Relaxed point defects in Zr2TiCr2O12 (C2/c)

Each is one defect in a periodic cell, named by the atoms that it adds and removes. Nearby atoms may have rearranged, and its site needn't be the most stable one. Unless it was free, the lattice is the bulk crystal's, which may come from another functional.

One interstitial Cu atom (Cr8CuO48Ti4Zr8, net moment 1 μB), relaxed in r2SCAN with the lattice free:
69
Lattice="-0.0205 9.3268 -0.0687 -8.1948 -4.6463 0.1762 13.4621 13.8446 15.5574" pbc="T T T"
O -2.816 5.701 0.607
O 0.036 6.134 0.602
O -1.843 8.508 0.563
Zr -6.778 -2.426 0.689
O 0.054 1.306 1.574
O 1.204 4.044 1.778
O -5.107 6.45 1.794
Cr 0.87 5.626 1.929
Ti -1.4 0.319 1.983
Cr -3.692 5.62 1.973
O -5.912 1.836 2.222
O -2.818 1.4 2.286
O -4.033 4.066 2.32
O -2.85 6.277 3.216
O -0.02 5.865 3.265
Zr -4.197 2.165 3.409
O -1.079 8.628 3.37
O 3.645 5.244 4.343
Zr -1.413 7.113 4.558
O 2.639 8.016 4.596
O -2.724 2.94 4.785
O -1.595 5.192 5.652
O -2.794 7.895 5.673
O 0.292 7.44 5.754
Ti 3.964 13.617 5.761
Cr 1.713 8.271 5.905
Cr -1.934 3.649 6.036
O 1.39 9.865 6.033
O 2.478 12.664 6.187
O -0.519 2.839 6.33
O 4.356 5.483 7.13
O 5.329 8.257 7.191
O 2.49 7.755 7.253
Zr 1.234 11.665 7.279
O 2.836 10.714 8.34
Zr 4.05 6.877 8.464
O -0.108 10.268 8.48
O 1.026 12.925 8.774
O 5.796 15.754 9.434
O 2.788 5.904 9.587
O 3.847 8.675 9.719
Cr 3.599 10.293 9.729
Cr 7.197 14.899 9.662
O 5.044 11.072 9.805
O 8.108 10.63 9.946
Ti 1.345 4.913 10.034
O 6.844 13.367 10.063
O 8.055 15.612 10.874
O 2.681 10.725 11.003
Zr 6.723 11.392 11.121
O 9.846 18.131 11.468
O 6.338 9.755 12.143
O 5.173 12.514 12.329
Zr 9.46 16.244 12.337
O 8.01 12.16 12.473
Cu 10.224 19.537 12.633
O 9.418 14.365 13.249
O 8.035 17.022 13.396
O 11.134 16.585 13.533
Ti 6.599 18.121 13.573
Cr 4.36 12.806 13.699
Cr 8.935 12.847 13.73
O 3.899 14.399 13.741
O 10.324 11.744 13.759
O 5.132 17.132 13.973
O 6.978 9.986 14.95
Zr 12.017 20.886 14.913
O 5.24 12.415 15.03
O 8.102 12.736 15.133
